Relaxed structures from a DFT study of these cases:
- pseudomorphic Zn on Os(0001)
- Zn (P63/mmc)

They can include metastable forms and reference structures, such as a clean host or a free molecule. Learned potentials proposed many of the starting structures, and made any amorphous part.

Whole layers (Os8Zn), relaxed in r2SCAN+rVV10 with the first 2 atoms held:
9
Lattice="2.7307 0 0 1.3654 2.3649 0 0 0 37.1" pbc="T T F"
Os 0 0 2
Os 2.731 1.577 4.155
Os 0 0 6.3
Os 2.731 1.577 8.466
Os 0 0 10.613
Os 2.731 1.577 12.779
Os 0 0 14.926
Os 2.731 1.577 17.028
Zn 0 0 19.216

Whole layers (Os8Zn), relaxed in r2SCAN+rVV10 with the first 2 atoms held:
9
Lattice="2.7307 0 0 1.3654 2.3649 0 0 0 37.1" pbc="T T F"
Os 0 0 2
Os 2.731 1.577 4.155
Os 0 0 6.3
Os 2.731 1.577 8.465
Os 2.731 0.001 10.614
Os 2.731 1.577 12.779
Os 2.731 0.001 14.925
Os 2.731 1.578 17.032
Zn 1.365 0.789 19.228

Whole layers (Os8Zn), relaxed in PBEsol with the first 2 atoms held:
9
Lattice="2.7284 0 0 1.3642 2.3629 0 0 0 37.0688" pbc="T T F"
Os 0 0 1.998
Os 2.728 1.575 4.151
Os 0 0 6.296
Os 2.728 1.575 8.462
Os 0 0 10.61
Os 2.728 1.575 12.775
Os 0 0 14.923
Os 2.728 1.575 17.025
Zn 0 0 19.21

Whole layers (Os8Zn), relaxed in rev-vdW-DF2 with the first 2 atoms held:
9
Lattice="2.7462 0 0 1.3731 2.3783 0 0 0 37.3107" pbc="T T F"
Os 0 0 2.011
Os 2.746 1.585 4.178
Os 0 0 6.335
Os 2.746 1.585 8.514
Os 0 0 10.675
Os 2.746 1.585 12.853
Os 0 0 15.015
Os 2.746 1.585 17.129
Zn 0 0 19.346

Whole layers (Os8Zn), relaxed in RPBE with the first 2 atoms held:
9
Lattice="2.7636 0 0 1.3818 2.3934 0 0 0 37.5471" pbc="T T F"
Os 0 0 2.024
Os 2.764 1.596 4.205
Os 0 0 6.376
Os 2.764 1.596 8.569
Os 0 0 10.743
Os 2.764 1.596 12.935
Os 0 0 15.11
Os 2.764 1.596 17.234
Zn 0 0 19.488

Whole layers (Os8Zn2), relaxed in r2SCAN+rVV10 with the first 2 atoms held:
10
Lattice="2.7307 0 0 1.3654 2.3649 0 0 0 37.1" pbc="T T F"
Os 0 0 2
Os 2.731 1.577 4.155
Os 0 0 6.301
Os 2.731 1.577 8.467
Os 0.001 0 10.612
Os 2.732 1.577 12.782
Os 1.366 2.365 14.926
Os 2.732 1.576 17.028
Zn 1.366 2.364 19.212
Zn 1.367 0.787 21.497

Whole layers (Os8Zn2), relaxed in r2SCAN+rVV10 with the first 2 atoms held:
10
Lattice="2.7307 0 0 1.3654 2.3649 0 0 0 37.1" pbc="T T F"
Os 0 0 2
Os 2.731 1.577 4.155
Os 2.73 0.001 6.3
Os 2.728 1.578 8.465
Os 2.727 0.002 10.611
Os 2.726 1.579 12.78
Os 2.725 0.003 14.924
Os 2.725 1.58 17.026
Zn 2.724 0.004 19.202
Zn 2.725 1.58 21.439

Whole layers (Os8Zn2), relaxed in PBEsol with the first 2 atoms held:
10
Lattice="2.7284 0 0 1.3642 2.3629 0 0 0 37.0688" pbc="T T F"
Os 0 0 1.998
Os 2.728 1.575 4.151
Os 2.728 0 6.296
Os 2.728 1.575 8.462
Os 2.728 0 10.608
Os 2.727 1.576 12.776
Os 2.727 0.001 14.921
Os 2.727 1.576 17.022
Zn 2.727 0.001 19.2
Zn 2.727 1.576 21.44

Whole layers (Os8Zn2), relaxed in rev-vdW-DF2 with the first 2 atoms held:
10
Lattice="2.7462 0 0 1.3731 2.3783 0 0 0 37.3107" pbc="T T F"
Os 0 0 2.011
Os 2.746 1.585 4.178
Os 0 0 6.336
Os 2.746 1.586 8.515
Os 2.746 0 10.675
Os 2.745 1.586 12.857
Os 2.746 0 15.015
Os 2.746 1.586 17.129
Zn 0 0 19.332
Zn 2.747 1.585 21.652

Whole layers (Os8Zn2), relaxed in RPBE with the first 2 atoms held:
10
Lattice="2.7636 0 0 1.3818 2.3934 0 0 0 37.5471" pbc="T T F"
Os 0 0 2.024
Os 2.764 1.596 4.205
Os 2.762 0.001 6.375
Os 2.76 1.597 8.568
Os 2.759 0.002 10.739
Os 2.758 1.599 12.935
Os 2.757 0.003 15.106
Os 2.757 1.599 17.229
Zn 2.758 0.003 19.468
Zn 2.759 1.598 21.875

Whole layers (Os8Zn3), relaxed in r2SCAN+rVV10 with the first 2 atoms held:
11
Lattice="2.7307 0 0 1.3654 2.3649 0 0 0 37.1" pbc="T T F"
Os 0 0 2
Os 2.731 1.577 4.155
Os 2.728 0 6.301
Os 2.726 1.577 8.465
Os 2.724 0.001 10.611
Os 2.723 1.578 12.781
Os 2.722 0.002 14.924
Os 2.721 1.579 17.025
Zn 2.719 0.003 19.198
Zn 2.717 1.581 21.361
Zn 2.715 0.005 23.615

Whole layers (Os8Zn3), relaxed in r2SCAN+rVV10 with the first 2 atoms held:
11
Lattice="2.7307 0 0 1.3654 2.3649 0 0 0 37.1" pbc="T T F"
Os 0 0 2
Os 2.731 1.577 4.155
Os 1.367 2.364 6.301
Os 2.735 1.576 8.466
Os 1.371 2.363 10.611
Os 2.737 1.575 12.781
Os 1.373 2.363 14.925
Os 2.739 1.574 17.026
Zn 1.375 2.362 19.2
Zn 2.741 1.574 21.372
Zn 1.378 0.785 23.644

Whole layers (Os8Zn3), relaxed in PBEsol with the first 2 atoms held:
11
Lattice="2.7284 0 0 1.3642 2.3629 0 0 0 37.0688" pbc="T T F"
Os 0 0 1.998
Os 2.728 1.575 4.151
Os 2.728 0 6.297
Os 2.727 1.575 8.462
Os 2.726 0 10.608
Os 2.726 1.576 12.777
Os 2.726 0.001 14.921
Os 2.725 1.576 17.021
Zn 2.725 0.001 19.197
Zn 2.725 1.576 21.364
Zn 2.725 0 23.618

Whole layers (Os8Zn3), relaxed in rev-vdW-DF2 with the first 2 atoms held:
11
Lattice="2.7462 0 0 1.3731 2.3783 0 0 0 37.3107" pbc="T T F"
Os 0 0 2.011
Os 2.746 1.585 4.178
Os 0.001 0 6.336
Os 2.748 1.585 8.515
Os 1.375 2.378 10.674
Os 2.749 1.585 12.857
Os 1.376 2.378 15.014
Os 2.749 1.585 17.127
Zn 1.376 2.378 19.324
Zn 2.749 1.585 21.545
Zn 0.002 0 23.885

Whole layers (Os8Zn3), relaxed in RPBE with the first 2 atoms held:
11
Lattice="2.7636 0 0 1.3818 2.3934 0 0 0 37.5471" pbc="T T F"
Os 0 0 2.024
Os 2.764 1.596 4.205
Os 2.763 0 6.376
Os 2.763 1.596 8.567
Os 2.762 0 10.738
Os 2.762 1.596 12.935
Os 2.761 0 15.105
Os 2.761 1.596 17.228
Zn 2.761 0 19.458
Zn 2.759 1.596 21.756
Zn 2.758 0.001 24.191

Whole layers (Os8Zn, net moment 0.4 μB), relaxed in r2SCAN+rVV10 with the first 2 atoms held:
9
Lattice="2.7307 0 0 1.3654 2.3649 0 0 0 37.1" pbc="T T F"
Os 0 0 2
Os 2.731 1.577 4.155
Os 2.73 0 6.292
Os 2.73 1.577 8.457
Os 2.729 0.001 10.632
Os 2.729 1.577 12.766
Os 2.729 0.001 14.871
Zn 2.728 1.578 17.079
Os 2.728 0.002 19.191

Whole layers (Os8Zn, net moment 0.3 μB), relaxed in r2SCAN+rVV10 with the first 2 atoms held:
9
Lattice="2.7307 0 0 1.3654 2.3649 0 0 0 37.1" pbc="T T F"
Os 0 0 2
Os 2.731 1.577 4.155
Os 0 0 6.291
Os 2.731 1.577 8.456
Os 0 0 10.633
Os 2.731 1.577 12.766
Os 0 0 14.872
Zn 2.731 1.577 17.095
Os 1.365 0.788 19.22

Whole layers (Os8Zn), relaxed in PBEsol with the first 2 atoms held:
9
Lattice="2.7284 0 0 1.3642 2.3629 0 0 0 37.0688" pbc="T T F"
Os 0 0 1.998
Os 2.728 1.575 4.151
Os 0 0 6.289
Os 2.729 1.575 8.452
Os 1.365 2.362 10.627
Os 2.729 1.575 12.761
Os 1.366 2.362 14.866
Zn 2.73 1.574 17.073
Os 1.366 2.362 19.181

Whole layers (Os8Zn), relaxed in rev-vdW-DF2 with the first 2 atoms held:
9
Lattice="2.7462 0 0 1.3731 2.3783 0 0 0 37.3107" pbc="T T F"
Os 0 0 2.011
Os 2.746 1.585 4.178
Os 0 0 6.329
Os 2.746 1.585 8.506
Os 0 0 10.695
Os 2.747 1.585 12.842
Os 0 0 14.96
Zn 2.747 1.585 17.188
Os 1.374 2.378 19.319

Whole layers (Os8Zn), relaxed in RPBE with the first 2 atoms held:
9
Lattice="2.7636 0 0 1.3818 2.3934 0 0 0 37.5471" pbc="T T F"
Os 0 0 2.024
Os 2.764 1.596 4.205
Os 0 0 6.367
Os 2.764 1.596 8.558
Os 0 0 10.76
Os 2.763 1.596 12.92
Os 0 0 15.047
Zn 2.763 1.596 17.316
Os 0 0 19.477
